Relaxed structures from a DFT study of CNH adsorbed on Si-terminated C49-TiSi2(021) (axes a < c < b)

They can include metastable forms and reference structures, such as a clean host or a free molecule. Learned potentials proposed many of the starting structures, and made any amorphous part.

A slab (CHNSi60Ti30), relaxed in rev-vdW-DF2 with the first 50 atoms held:
93
Lattice="11.7086 0 0 -1.6479 11.592 0 0 0 22.5" pbc="T T F"
Si 1.822 2.099 6
Si 10.859 4.418 6
Si 8.188 6.736 6
Si 5.517 9.055 6
Si 2.845 11.373 6
Si 8.806 2.053 6.371
Si 6.135 4.371 6.371
Si 3.464 6.689 6.371
Si 0.793 9.008 6.371
Si 9.83 11.326 6.371
Ti 7.108 0.096 7.026
Ti 4.437 2.414 7.026
Ti 1.766 4.732 7.026
Ti -0.906 7.051 7.026
Ti 8.132 9.369 7.026
Ti 11.299 2.226 7.299
Ti 8.627 4.544 7.299
Ti 5.956 6.863 7.299
Ti 3.285 9.181 7.299
Ti 0.614 11.499 7.299
Si 9.6 0.269 7.954
Si 6.929 2.587 7.954
Si 4.258 4.906 7.954
Si 1.586 7.224 7.954
Si -1.085 9.543 7.954
Si 4.876 0.222 8.325
Si 2.205 2.541 8.325
Si -0.466 4.859 8.325
Si 8.571 7.177 8.325
Si 5.9 9.496 8.325
Si 0.732 0.844 9.162
Si 9.77 3.162 9.162
Si 7.098 5.481 9.162
Si 4.427 7.799 9.162
Si 1.756 10.117 9.162
Si 7.717 0.797 9.533
Si 5.045 3.115 9.533
Si 2.374 5.434 9.533
Si -0.297 7.752 9.533
Si 8.74 10.07 9.533
Ti 3.347 1.158 10.188
Ti 0.676 3.477 10.188
Ti 9.713 5.795 10.188
Ti 7.042 8.114 10.188
Ti 4.371 10.432 10.188
Ti 10.209 0.97 10.46
Ti 7.538 3.289 10.46
Ti 4.866 5.607 10.46
Ti 2.195 7.926 10.46
Ti -0.476 10.244 10.46
Si 5.834 1.341 11.083
Si 3.172 3.651 11.139
Si 0.499 5.973 11.136
Si 9.536 8.291 11.138
Si 6.891 10.602 11.115
Si 1.131 1.304 11.529
Si 10.189 3.644 11.54
Si 7.522 5.964 11.512
Si 4.841 8.262 11.508
Si 2.139 10.571 11.503
Si 6.05 4.277 12.32
Si 3.367 6.568 12.319
Si 0.682 8.895 12.332
Si 8.75 1.972 12.351
Si 9.697 11.227 12.361
Si 4.961 11.061 12.636
Si 3.944 1.844 12.829
Si 1.252 4.138 12.816
Si 10.29 6.469 12.816
Si 7.617 8.785 12.809
Ti 5.914 6.795 13.327
Ti 3.247 9.11 13.334
Ti 11.234 2.16 13.399
Ti 8.571 4.509 13.376
Ti 0.584 11.465 13.403
Ti 6.511 2.014 13.495
Ti 3.798 4.364 13.615
Ti 1.12 6.689 13.607
Ti 10.142 9.018 13.622
Ti 7.327 11.343 13.641
Si 4.905 0.015 14.285
Si 5.763 9.342 14.3
Si 2.13 2.451 14.369
Si -0.528 4.795 14.378
Si 8.481 7.098 14.363
Si 6.233 4.432 14.639
Si 3.55 6.771 14.635
Si 0.859 9.087 14.655
Si 9.836 11.432 14.682
Si 8.866 2.211 14.827
C 7.612 0.796 14.94
N 6.249 0.825 15.311
H 5.996 1.357 16.149

A slab (CHNSi60Ti30), relaxed in rev-vdW-DF2 with the first 50 atoms held:
93
Lattice="11.7086 0 0 -1.6479 11.592 0 0 0 22.5" pbc="T T F"
Si 1.822 2.099 6
Si 10.859 4.418 6
Si 8.188 6.736 6
Si 5.517 9.055 6
Si 2.845 11.373 6
Si 8.806 2.053 6.371
Si 6.135 4.371 6.371
Si 3.464 6.689 6.371
Si 0.793 9.008 6.371
Si 9.83 11.326 6.371
Ti 7.108 0.096 7.026
Ti 4.437 2.414 7.026
Ti 1.766 4.732 7.026
Ti -0.906 7.051 7.026
Ti 8.132 9.369 7.026
Ti 11.299 2.226 7.299
Ti 8.627 4.544 7.299
Ti 5.956 6.863 7.299
Ti 3.285 9.181 7.299
Ti 0.614 11.499 7.299
Si 9.6 0.269 7.954
Si 6.929 2.587 7.954
Si 4.258 4.906 7.954
Si 1.586 7.224 7.954
Si -1.085 9.543 7.954
Si 4.876 0.222 8.325
Si 2.205 2.541 8.325
Si -0.466 4.859 8.325
Si 8.571 7.177 8.325
Si 5.9 9.496 8.325
Si 0.732 0.844 9.162
Si 9.77 3.162 9.162
Si 7.098 5.481 9.162
Si 4.427 7.799 9.162
Si 1.756 10.117 9.162
Si 7.717 0.797 9.533
Si 5.045 3.115 9.533
Si 2.374 5.434 9.533
Si -0.297 7.752 9.533
Si 8.74 10.07 9.533
Ti 3.347 1.158 10.188
Ti 0.676 3.477 10.188
Ti 9.713 5.795 10.188
Ti 7.042 8.114 10.188
Ti 4.371 10.432 10.188
Ti 10.209 0.97 10.46
Ti 7.538 3.289 10.46
Ti 4.866 5.607 10.46
Ti 2.195 7.926 10.46
Ti -0.476 10.244 10.46
Si 5.842 1.345 11.133
Si 3.17 3.651 11.135
Si 0.493 5.961 11.11
Si 9.55 8.293 11.119
Si 6.866 10.608 11.138
Si 1.166 1.332 11.517
Si 10.192 3.658 11.518
Si 7.502 5.96 11.506
Si 4.803 8.242 11.492
Si 2.191 10.586 11.528
Si 8.715 1.976 12.317
Si 6.036 4.274 12.332
Si 0.716 8.906 12.321
Si 9.767 11.228 12.314
Si 3.353 6.578 12.393
Si 3.926 1.816 12.815
Si 1.248 4.136 12.791
Si 10.261 6.454 12.773
Si 7.66 8.793 12.773
Si 4.954 11.148 12.778
Ti 11.259 2.178 13.328
Ti 8.557 4.508 13.337
Ti 0.582 11.433 13.344
Ti 5.878 6.865 13.383
Ti 1.024 6.664 13.532
Ti 3.322 9.071 13.459
Ti 6.46 2.071 13.61
Ti 3.786 4.335 13.603
Ti 10.163 9.007 13.609
Ti 7.547 11.397 13.575
Si -0.59 4.747 14.329
Si 8.526 7.068 14.342
Si 4.797 0.142 14.374
Si 2.112 2.43 14.35
Si 6.069 9.662 14.491
Si 8.893 2.18 14.632
Si 0.882 9.033 14.639
Si 9.946 11.431 14.627
Si 6.178 4.501 14.653
Si 3.173 6.535 14.828
C 5.051 8.208 14.782
N 3.858 8.077 15.468
H 3.617 8.638 16.293
